Relaxed structures: Pbcn V2C(110) on Fd-3m Ge(110)

2 cells of V2C(110) on 3 of Ge(110), with [1-10] along [1-1-2]; the film is strained by −1.9% and −5.0% in the plane and +2.4% along its normal. The learned potential PET-MAD placed the film on the substrate, for up to three pairs of terminations. DFT then relaxed up to 6 Å on each side of the interface, with the rest of the substrate held and the rest of the film rigid, and the same atoms of each slab alone.

The interface (32 C, 66 Ge, 6 H and 64 V atoms), relaxed in r2SCAN+rVV10:
168
Lattice="4.0008 5.658 0 -8.0016 5.658 0 0 0 50.4" pbc="T T F"
H 0.011 1.942 7.367
H -6 5.136 7.363
H -1.999 5.136 7.363
H 2.002 5.136 7.363
H -3.99 7.6 7.367
H 0.011 7.6 7.367
Ge -3.997 2.852 8.608
Ge 0.004 2.852 8.608
Ge -1.997 4.229 8.608
Ge 2.004 4.229 8.608
Ge -3.997 8.509 8.608
Ge -1.997 9.887 8.608
Ge 0.004 1.418 10.579
Ge -5.998 5.659 10.58
Ge -1.997 5.659 10.58
Ge 2.004 5.659 10.58
Ge -3.997 7.076 10.579
Ge 0.004 7.076 10.579
Ge -3.999 2.829 12.582
Ge 0.002 2.829 12.582
Ge -5.999 4.246 12.582
Ge -1.998 4.246 12.582
Ge 2.003 4.246 12.582
Ge -3.999 8.487 12.582
Ge 0 1.415 14.583
Ge -6.001 5.658 14.583
Ge -2 5.658 14.583
Ge 2 5.658 14.583
Ge -4.001 7.072 14.583
Ge 0 7.072 14.583
Ge -4.001 2.829 16.583
Ge 0 2.829 16.583
Ge -6.001 4.244 16.583
Ge -2 4.244 16.583
Ge 2 4.244 16.583
Ge -4.001 8.487 16.583
Ge 0 1.415 18.584
Ge -6.001 5.658 18.584
Ge -2 5.658 18.584
Ge 2 5.658 18.584
Ge -4.001 7.072 18.584
Ge 0 7.072 18.584
Ge -4.001 2.829 20.584
Ge 0 2.829 20.584
Ge -6.001 4.244 20.584
Ge -2 4.244 20.584
Ge 2 4.244 20.584
Ge -4.001 8.487 20.584
Ge 0 1.415 22.584
Ge -6.001 5.658 22.584
Ge -2 5.658 22.584
Ge 2 5.658 22.584
Ge -4.001 7.072 22.584
Ge 0 7.072 22.584
Ge -0.014 2.874 24.456
Ge -3.919 8.573 24.493
Ge -3.973 2.817 24.644
Ge 2.008 4.2 24.58
Ge -1.998 4.261 24.584
Ge -5.921 4.326 24.669
Ge -0.037 1.289 26.236
Ge -3.931 7.084 26.412
Ge -1.882 5.727 26.564
Ge 1.985 5.515 26.673
Ge -5.976 5.718 26.801
Ge 0.131 7.17 26.772
Ge -3.295 8.775 28.136
Ge -0.473 2.621 28.186
Ge -1.805 4.603 28.826
Ge -0.967 8.274 28.922
Ge 3.094 5.478 29.026
Ge -5.778 7.533 29.101
V -6.281 5.018 29.346
V -2.613 1.984 29.538
V 0.942 4.168 29.486
V -3.247 6.65 29.551
V -3.841 4.382 30.438
V 0.112 1.578 30.49
V -0.544 6.247 30.469
V -4.455 9.097 30.488
C -1.619 1.925 31.327
V -1.323 3.82 31.33
C -5.604 4.724 31.292
C 0.395 4.727 31.33
C -3.578 7.546 31.328
V 2.098 5.661 31.371
V -5.292 6.624 31.381
V -1.894 8.466 31.361
V 1.315 3.285 32.291
C -3.009 4.181 32.275
V -2.691 6.109 32.335
C -7.004 7.017 32.276
C -0.983 6.99 32.284
V 0.731 7.938 32.318
C -4.973 9.832 32.284
V -3.255 10.764 32.279
V -0.736 1.71 33.176
V -4.739 4.535 33.164
V -0.071 5.47 33.169
V -4.066 8.31 33.172
V -2.043 4.077 34.068
V 2.605 5.04 34.069
V -6.045 6.904 34.069
V -1.395 7.874 34.069
V 0.58 3.451 34.924
V -3.425 6.282 34.931
V 1.143 7.294 34.927
V -2.861 10.128 34.928
C -1.135 2.567 34.984
C -5.136 5.391 34.979
C 0.876 5.386 34.983
C -3.122 8.217 34.984
C -2.523 4.829 35.899
C -6.524 7.658 35.899
C -0.529 7.661 35.895
C -4.53 10.49 35.895
V -0.236 1.106 35.96
V -4.237 3.935 35.96
V -0.796 5.746 35.961
V -4.797 8.575 35.961
V -1.639 3.319 36.811
V 1.762 5.168 36.813
V -5.64 6.148 36.811
V -2.239 7.997 36.813
V 1.049 2.888 37.699
V -2.952 5.717 37.699
V 0.443 7.561 37.702
V -3.558 10.39 37.702
V -0.967 1.279 38.553
C -0.667 3.208 38.597
V -4.968 4.108 38.553
V -0.399 5.121 38.552
C -4.668 6.037 38.597
C 1.32 6.046 38.596
V -4.4 7.95 38.552
C -2.681 8.876 38.596
C -2.057 5.502 39.516
C -6.058 8.331 39.516
C -0.056 8.33 39.52
C -4.057 11.159 39.52
V -2.331 3.58 39.555
V 2.227 4.602 39.556
V -6.332 6.409 39.555
V -1.774 7.431 39.556
V 0.224 2.995 40.412
V -3.777 5.824 40.412
V 0.824 6.816 40.412
V -3.177 9.645 40.412
V -0.497 0.654 41.348
V -4.498 3.483 41.348
V -1.143 5.353 41.344
V -5.143 8.182 41.344
V -1.891 2.922 42.093
V 1.458 4.796 42.084
V -5.892 5.751 42.093
V -2.543 7.625 42.084
C -0.223 3.872 42.277
C -4.224 6.7 42.277
C 1.799 6.685 42.28
C -2.202 9.514 42.28
V 0.764 2.403 43.037
V -3.237 5.232 43.037
V 0.082 7.128 43.034
V -3.919 9.957 43.034
C -3.486 3.319 43.109
C 2.362 3.426 43.102
C -7.487 6.148 43.109
C -1.639 6.255 43.102

The strained slab of Pbcn V2C(110) alone (32 C and 64 V atoms), relaxed in r2SCAN+rVV10:
96
Lattice="4.0008 5.658 0 -8.0016 5.658 0 0 0 26.88" pbc="T T F"
V -2.232 2.437 6.648
V 1.142 4.259 6.652
V -2.607 6.016 6.811
V -3.342 10.777 6.811
V -3.843 4.234 7.548
V -4.611 9.02 7.547
V 0.349 1.697 7.563
V -0.403 6.472 7.564
C -5.676 4.713 8.063
C -3.55 7.45 8.063
V -1.308 3.929 8.231
V 2.258 5.649 8.223
V -5.277 6.584 8.317
V -1.921 8.454 8.318
C -1.464 1.953 8.355
C 0.447 4.851 8.356
C -2.988 4.182 9.348
V -2.657 6.101 9.291
C -6.904 7.043 9.348
C -0.945 7.072 9.347
C -4.947 9.81 9.346
V -3.248 10.762 9.29
V -3.163 2.278 9.382
V 1.317 3.354 9.383
V -4.793 4.548 10.147
V -4.001 8.231 10.147
V -0.676 1.71 10.193
V -0.046 5.509 10.194
V -2.009 4.078 11.101
V 2.629 5.042 11.099
V -6.002 6.92 11.096
V -1.363 7.883 11.094
V -2.838 10.124 11.948
C -1.093 2.571 12.009
V 0.615 3.466 11.962
C -5.107 5.384 11.992
C 0.906 5.403 12.011
V -3.396 6.276 11.95
V 1.178 7.312 11.96
C -3.106 8.213 11.993
C -2.492 4.835 12.926
C -6.493 7.664 12.926
C -0.498 7.667 12.922
C -4.499 10.495 12.922
V -0.205 1.112 12.987
V -4.206 3.941 12.987
V -0.765 5.751 12.987
V -4.766 8.58 12.987
V -1.608 3.325 13.837
V 1.793 5.174 13.839
V -5.609 6.153 13.837
V -2.208 8.003 13.839
V 1.08 2.894 14.725
V -2.921 5.723 14.725
V 0.474 7.567 14.728
V -3.527 10.396 14.728
V -0.936 1.284 15.579
C -0.636 3.214 15.623
V -4.937 4.114 15.579
V -0.368 5.127 15.578
C -4.637 6.043 15.623
C 1.351 6.052 15.622
V -4.369 7.956 15.578
C -2.65 8.881 15.622
C -2.026 5.507 16.542
C -6.027 8.336 16.542
C -0.025 8.336 16.546
C -4.026 11.165 16.546
V -2.3 3.586 16.581
V 2.258 4.608 16.583
V -6.3 6.415 16.581
V -1.743 7.437 16.583
V 0.255 3 17.438
V -3.746 5.829 17.438
V 0.855 6.822 17.439
V -3.146 9.651 17.439
V -0.466 0.66 18.375
V -4.467 3.489 18.375
V -1.111 5.359 18.371
V -5.112 8.188 18.371
V -1.86 2.928 19.119
V 1.489 4.802 19.111
V -5.861 5.756 19.119
V -2.512 7.631 19.111
C -0.192 3.877 19.303
C -4.193 6.706 19.303
C 1.83 6.691 19.307
C -2.171 9.52 19.307
V 0.795 2.409 20.064
C -3.455 3.325 20.135
C 2.393 3.432 20.129
V -3.206 5.238 20.064
C -7.456 6.154 20.135
C -1.608 6.261 20.129
V 0.113 7.133 20.061
V -3.888 9.962 20.061

The interface (32 C, 66 Ge, 6 H and 64 V atoms), relaxed in r2SCAN+rVV10:
168
Lattice="4.0008 5.658 0 -8.0016 5.658 0 0 0 50.4" pbc="T T F"
H 0.011 1.942 7.073
H -6 5.136 7.07
H -1.999 5.136 7.07
H 2.002 5.136 7.07
H -3.99 7.6 7.073
H 0.011 7.6 7.073
Ge -3.997 2.852 8.315
Ge 0.004 2.852 8.315
Ge -1.997 4.229 8.315
Ge 2.004 4.229 8.315
Ge -3.997 8.509 8.315
Ge -1.997 9.887 8.315
Ge 0.004 1.418 10.286
Ge -5.998 5.659 10.287
Ge -1.997 5.659 10.287
Ge 2.004 5.659 10.287
Ge -3.997 7.076 10.286
Ge 0.004 7.076 10.286
Ge -3.999 2.829 12.289
Ge 0.002 2.829 12.289
Ge -5.999 4.246 12.289
Ge -1.998 4.246 12.289
Ge 2.003 4.246 12.289
Ge -3.999 8.487 12.289
Ge 0 1.415 14.29
Ge -6.001 5.658 14.29
Ge -2 5.658 14.29
Ge 2 5.658 14.29
Ge -4.001 7.072 14.29
Ge 0 7.072 14.29
Ge -4.001 2.829 16.29
Ge 0 2.829 16.29
Ge -6.001 4.244 16.29
Ge -2 4.244 16.29
Ge 2 4.244 16.29
Ge -4.001 8.487 16.29
Ge 0 1.415 18.291
Ge -6.001 5.658 18.291
Ge -2 5.658 18.291
Ge 2 5.658 18.291
Ge -4.001 7.072 18.291
Ge 0 7.072 18.291
Ge -4.001 2.829 20.291
Ge 0 2.829 20.291
Ge -6.001 4.244 20.291
Ge -2 4.244 20.291
Ge 2 4.244 20.291
Ge -4.001 8.487 20.291
Ge 0 1.415 22.291
Ge -6.001 5.658 22.291
Ge -2 5.658 22.291
Ge 2 5.658 22.291
Ge -4.001 7.072 22.291
Ge 0 7.072 22.291
Ge -3.936 2.892 24.247
Ge 1.94 4.165 24.226
Ge -4.028 8.512 24.241
Ge -0.049 2.76 24.347
Ge -1.951 4.325 24.338
Ge -1.991 9.89 24.296
Ge -1.908 5.938 26.217
Ge -4.034 7.155 26.241
Ge -0.023 1.209 26.314
Ge 1.962 5.475 26.26
Ge 0.191 7.198 26.252
Ge -5.928 5.565 26.355
Ge -3.28 2.935 28.246
Ge -4.005 8.313 28.436
Ge -2.043 9.9 28.446
Ge 1.737 4.3 28.474
Ge -2.175 5.139 28.453
Ge -0.674 1.876 28.586
V -4.26 6.237 29.932
V -0.229 3.847 29.964
V 3.508 5.411 29.971
V -0.96 8.038 29.958
V -2.292 1.887 30.595
C -6.036 6.627 30.637
V -5.611 8.549 30.595
C 0.018 6.506 30.673
V -1.754 5.705 30.846
C -1.963 3.772 30.869
V -6.174 4.691 30.911
C -3.91 9.47 30.881
C 0.726 3.31 31.644
C 2.691 6.151 31.639
C -3.436 6.031 31.746
V 0.442 1.417 31.757
V -3.598 4.083 31.843
V 0.998 5.253 31.794
V -3.129 8.004 31.845
C -1.353 8.805 31.756
V -5.127 6.425 32.646
V -0.44 7.324 32.644
V -0.995 3.612 32.668
V -4.451 10.3 32.672
V -1.74 1.318 33.495
V 1.635 3.174 33.501
V -5.749 4.092 33.55
V -2.415 5.971 33.542
V -3.203 3.537 34.395
V 0.239 5.36 34.409
V -7.213 6.385 34.397
C -5.488 7.304 34.444
C 0.531 7.291 34.442
V -3.781 8.189 34.4
C -1.481 4.473 34.452
C -3.471 10.127 34.453
C -0.877 1.082 35.362
V -0.584 3.014 35.427
C -4.877 3.911 35.362
C 1.13 3.908 35.366
V 2.857 4.825 35.427
V -4.585 5.843 35.427
C -2.87 6.737 35.366
V -1.144 7.654 35.427
V -1.987 5.227 36.277
V 1.414 7.076 36.279
V -5.988 8.056 36.277
V -2.587 9.905 36.279
V 0.095 0.982 37.168
V -3.906 3.811 37.168
V 0.701 4.796 37.165
V -3.3 7.625 37.165
V -1.302 3.199 38.021
V -5.303 6.027 38.021
V -0.743 7.044 38.017
V -4.743 9.873 38.017
C -3.017 2.304 38.081
C -7.018 5.133 38.081
C -1.01 5.131 38.084
C -5.01 7.96 38.084
C -0.393 1.751 38.986
V 1.323 2.677 39.02
C -4.394 4.58 38.986
C 1.592 4.591 38.983
V -2.678 5.506 39.02
V 1.895 6.517 39.022
C -2.409 7.42 38.983
V -2.106 9.346 39.022
V -3.496 3.067 39.885
V -0.131 4.932 39.888
V -7.497 5.896 39.885
V -4.132 7.761 39.888
V -0.799 2.555 40.797
V 2.489 4.468 40.793
V -4.8 5.384 40.797
V -1.512 7.297 40.793
C -2.559 2.905 41.633
C -6.56 5.734 41.633
C -0.595 5.758 41.639
C -4.596 8.587 41.639
V -2.292 4.82 41.734
V 1.121 6.65 41.728
V -6.293 7.649 41.734
V -2.88 9.479 41.728
V -0.279 0.459 42.528
V -4.28 3.288 42.528
V 0.337 4.267 42.54
V -3.664 7.096 42.54
C 0.085 2.353 42.843
C -3.916 5.182 42.843
C 2.003 5.241 42.837
C -1.997 8.069 42.837
V -1.697 2.718 43.354
V -5.698 5.547 43.354
V -1.048 6.522 43.356
V -5.049 9.351 43.356

The strained slab of Pbcn V2C(110) alone (32 C and 64 V atoms), relaxed in r2SCAN+rVV10:
96
Lattice="4.0008 5.658 0 -8.0016 5.658 0 0 0 26.88" pbc="T T F"
V -0.044 3.658 6.772
V 3.332 5.51 6.772
V -4.045 6.487 6.772
V -0.669 8.339 6.772
C -1.862 3.993 7.211
C 0.255 6.738 7.211
C -5.863 6.822 7.211
C -3.746 9.567 7.211
V -2.078 2.058 7.609
V -6.079 4.887 7.609
V -1.497 5.89 7.611
V -5.498 8.719 7.611
V 0.543 1.437 8.417
V -3.457 4.266 8.417
V 1.045 5.326 8.418
V -2.956 8.155 8.418
C 0.771 3.377 8.498
C -3.23 6.206 8.498
C 2.798 6.188 8.497
C -1.203 9.017 8.497
V -1.01 3.731 9.342
V -5.011 6.56 9.342
V -0.276 7.456 9.343
V -4.277 10.285 9.343
V -1.652 1.338 10.251
V 1.682 3.224 10.252
V -5.653 4.167 10.251
V -2.319 6.053 10.252
V -3.126 3.603 11.111
V 0.308 5.419 11.112
V -7.127 6.432 11.111
V -3.693 8.248 11.112
C -1.405 4.533 11.162
C -5.406 7.362 11.162
C 0.614 7.35 11.163
C -3.387 10.179 11.163
C -0.792 1.146 12.079
V -0.499 3.079 12.144
C -4.793 3.975 12.079
C 1.215 3.972 12.082
V 2.942 4.889 12.144
V -4.5 5.908 12.144
C -2.786 6.801 12.082
V -1.059 7.718 12.144
V -1.902 5.291 12.994
V 1.499 7.141 12.996
V -5.903 8.12 12.994
V -2.502 9.97 12.996
V 0.18 1.047 13.885
V -3.821 3.876 13.885
V 0.786 4.861 13.882
V -3.215 7.69 13.882
V -1.217 3.263 14.738
V -5.218 6.092 14.738
V -0.658 7.109 14.734
V -4.659 9.938 14.734
C -2.932 2.368 14.798
C -6.933 5.197 14.798
C -0.925 5.196 14.8
C -4.926 8.025 14.8
C -0.308 1.816 15.703
V 1.408 2.741 15.736
C -4.309 4.645 15.703
C 1.677 4.655 15.7
V -2.593 5.57 15.736
V 1.979 6.581 15.739
C -2.324 7.484 15.7
V -2.022 9.41 15.739
V -3.411 3.131 16.602
V -0.046 4.996 16.604
V -7.412 5.96 16.602
V -4.047 7.825 16.604
V -0.714 2.619 17.514
V 2.574 4.533 17.51
V -4.715 5.448 17.514
V -1.427 7.362 17.51
C -2.474 2.97 18.35
C -6.475 5.799 18.35
C -0.51 5.822 18.356
V 1.206 6.715 18.444
C -4.511 8.651 18.356
V -2.795 9.544 18.444
V -2.207 4.884 18.451
V -6.208 7.713 18.451
V -0.194 0.523 19.245
V -4.195 3.352 19.245
V 0.422 4.332 19.256
V -3.579 7.161 19.256
C 0.17 2.417 19.56
C -3.831 5.247 19.56
C 2.088 5.305 19.554
C -1.913 8.134 19.554
V -1.612 2.783 20.071
V -5.613 5.612 20.071
V -0.963 6.586 20.073
V -4.964 9.415 20.073
